Relaxed structures from a DFT study of these cases:
- a 2-atom Ag cluster on TiN(111), with a full layer of O in the places of the next N
- a single Ag adatom on TiN(111), with a full layer of O in the places of the next N
- a 3-atom Ag cluster on TiN(111), with a full layer of O in the places of the next N
- a 4-atom Ag cluster on TiN(111), with a full layer of O in the places of the next N
- a 5-atom Ag cluster on TiN(111), with a full layer of O in the places of the next N
- a 6-atom Ag cluster on TiN(111), with a full layer of O in the places of the next N

They can include metastable forms and reference structures, such as a clean host or a free molecule. Learned potentials proposed many of the starting structures, and made any amorphous part.

A slab (Ag6N36O24Ti48), relaxed in RPBE with the first 48 atoms held:
114
Lattice="10.3475 0 0 -5.1737 8.9612 0 0 0 27.7" pbc="T T F"
O 1.725 0 2
O 6.898 0 2
O -0.862 1.494 2
O 4.311 1.494 2
O 1.725 2.987 2
O 6.898 2.987 2
O -0.862 4.481 2
O 4.311 4.481 2
O -3.449 5.974 2
O 1.725 5.974 2
O -0.862 7.468 2
O 4.311 7.468 2
Ti 3.449 0 2.95
Ti 8.623 0 2.95
Ti 0.862 1.494 2.95
Ti 6.036 1.494 2.95
Ti -1.725 2.987 2.95
Ti 3.449 2.987 2.95
Ti 0.862 4.481 2.95
Ti 6.036 4.481 2.95
Ti -1.725 5.974 2.95
Ti 3.449 5.974 2.95
Ti -4.312 7.468 2.95
Ti 0.862 7.468 2.95
N 0 0 4.17
N 5.174 0 4.17
N 2.587 1.494 4.17
N 7.761 1.494 4.17
N 0 2.987 4.17
N 5.174 2.987 4.17
N -2.587 4.481 4.17
N 2.587 4.481 4.17
N 0 5.974 4.17
N 5.174 5.974 4.17
N -2.587 7.468 4.17
N 2.587 7.468 4.17
Ti 1.725 0 5.389
Ti 6.898 0 5.389
Ti -0.862 1.494 5.389
Ti 4.311 1.494 5.389
Ti 1.725 2.987 5.389
Ti 6.898 2.987 5.389
Ti -0.862 4.481 5.389
Ti 4.311 4.481 5.389
Ti -3.449 5.974 5.389
Ti 1.725 5.974 5.389
Ti -0.862 7.468 5.389
Ti 4.311 7.468 5.389
N 3.449 0.002 6.646
N 8.623 0.002 6.641
N 0.864 1.494 6.645
N 6.035 1.494 6.644
N -1.721 2.989 6.642
N 3.447 2.983 6.643
N 0.863 4.479 6.645
N 6.036 4.478 6.638
N -1.724 5.976 6.642
N 3.447 5.971 6.638
N -4.311 7.468 6.636
N 0.862 7.471 6.641
Ti 5.173 0 7.887
Ti 2.586 1.494 7.9
Ti 7.763 1.497 7.877
Ti 0.001 2.983 7.89
Ti 5.168 2.987 7.879
Ti 2.589 4.475 7.878
Ti 7.76 4.48 7.873
Ti 0.003 5.977 7.875
Ti 5.174 5.974 7.871
Ti -2.594 7.469 7.877
Ti 2.586 7.465 7.869
Ti -5.17 8.957 7.875
N 1.727 0.005 9.143
N 6.89 0 9.133
N -0.859 1.498 9.14
N 4.313 1.494 9.148
N 1.725 2.988 9.149
N 6.904 2.98 9.132
N -0.86 4.474 9.134
N 4.306 4.47 9.124
N -3.441 5.975 9.116
N 1.715 5.976 9.13
N -0.86 7.472 9.139
N 4.31 7.476 9.112
Ti 8.613 0.012 10.344
Ti 6.035 4.497 10.317
Ti 3.462 5.983 10.308
Ti -4.309 7.465 10.328
Ti 3.449 0.002 10.397
Ti 0.864 1.495 10.396
Ti 6.028 1.502 10.393
Ti -1.727 2.993 10.412
Ti 3.447 2.981 10.392
Ti 0.868 4.475 10.385
Ti -1.712 5.973 10.357
Ti 0.869 7.469 10.411
O 2.585 1.489 11.386
O 7.761 1.499 11.372
O -0.006 2.988 11.378
O 5.188 3.002 11.433
O 2.597 4.503 11.445
O 7.759 4.482 11.374
O 0.004 5.978 11.373
O 5.167 5.978 11.353
O -2.593 7.441 11.422
O 2.59 7.464 11.369
O 5.153 8.935 11.439
O 0.005 8.956 11.377
Ag 5.795 4.008 13.641
Ag 3.068 5.464 13.575
Ag 4.574 8.073 13.578
Ag -3.142 6.438 13.655
Ag 5.126 6.014 15.403
Ag 2.645 7.445 15.481

A slab (Ag6N36O24Ti48), relaxed in PBEsol with the first 48 atoms held:
114
Lattice="10.3475 0 0 -5.1737 8.9612 0 0 0 27.7" pbc="T T F"
O 1.725 0 2
O 6.898 0 2
O -0.862 1.494 2
O 4.311 1.494 2
O 1.725 2.987 2
O 6.898 2.987 2
O -0.862 4.481 2
O 4.311 4.481 2
O -3.449 5.974 2
O 1.725 5.974 2
O -0.862 7.468 2
O 4.311 7.468 2
Ti 3.449 0 2.95
Ti 8.623 0 2.95
Ti 0.862 1.494 2.95
Ti 6.036 1.494 2.95
Ti -1.725 2.987 2.95
Ti 3.449 2.987 2.95
Ti 0.862 4.481 2.95
Ti 6.036 4.481 2.95
Ti -1.725 5.974 2.95
Ti 3.449 5.974 2.95
Ti -4.312 7.468 2.95
Ti 0.862 7.468 2.95
N 0 0 4.17
N 5.174 0 4.17
N 2.587 1.494 4.17
N 7.761 1.494 4.17
N 0 2.987 4.17
N 5.174 2.987 4.17
N -2.587 4.481 4.17
N 2.587 4.481 4.17
N 0 5.974 4.17
N 5.174 5.974 4.17
N -2.587 7.468 4.17
N 2.587 7.468 4.17
Ti 1.725 0 5.389
Ti 6.898 0 5.389
Ti -0.862 1.494 5.389
Ti 4.311 1.494 5.389
Ti 1.725 2.987 5.389
Ti 6.898 2.987 5.389
Ti -0.862 4.481 5.389
Ti 4.311 4.481 5.389
Ti -3.449 5.974 5.389
Ti 1.725 5.974 5.389
Ti -0.862 7.468 5.389
Ti 4.311 7.468 5.389
N 3.449 0.002 6.6
N 8.623 0.003 6.596
N 0.864 1.494 6.6
N 6.034 1.494 6.599
N -1.72 2.989 6.597
N 3.447 2.982 6.597
N 0.863 4.478 6.599
N 6.036 4.477 6.592
N -1.723 5.976 6.596
N 3.446 5.972 6.591
N -4.311 7.469 6.59
N 0.861 7.472 6.596
Ti 5.172 0.001 7.815
Ti 2.586 1.494 7.827
Ti 7.762 1.498 7.802
Ti 0.002 2.984 7.817
Ti 5.167 2.986 7.805
Ti -2.587 4.481 7.799
Ti 2.59 4.474 7.804
Ti 0.004 5.977 7.801
Ti 5.174 5.974 7.791
Ti -2.593 7.468 7.803
Ti 2.585 7.467 7.794
Ti -5.17 8.958 7.801
N 1.728 0.007 9.036
N 6.891 0 9.027
N -0.859 1.498 9.035
N 4.313 1.493 9.042
N 1.724 2.988 9.043
N 6.905 2.979 9.025
N -0.859 4.474 9.029
N 4.306 4.469 9.013
N -3.439 5.976 9.007
N 1.712 5.976 9.022
N -0.86 7.471 9.034
N 4.309 7.479 9.002
Ti 8.606 0.017 10.212
Ti 3.444 2.975 10.248
Ti 6.037 4.495 10.167
Ti -1.705 5.968 10.22
Ti 3.458 5.983 10.157
Ti -4.308 7.467 10.179
Ti 3.452 0.006 10.261
Ti 0.866 1.499 10.262
Ti 6.03 1.496 10.256
Ti -1.728 2.992 10.276
Ti 0.863 4.475 10.252
Ti 0.868 7.468 10.276
O 2.585 1.488 11.218
O 7.761 1.499 11.206
O -0.006 2.987 11.211
O 7.755 4.483 11.213
O 0.005 5.978 11.207
O 5.16 5.981 11.176
O 2.593 7.461 11.205
O 0.005 8.955 11.21
O 5.186 3.002 11.275
O 2.601 4.501 11.281
O -2.593 7.44 11.263
O 5.155 8.933 11.273
Ag 5.767 4.096 13.201
Ag 3.205 5.512 13.187
Ag -3.242 6.418 13.211
Ag 4.597 7.911 13.189
Ag 5.18 5.974 15.007
Ag 2.799 7.344 15.101
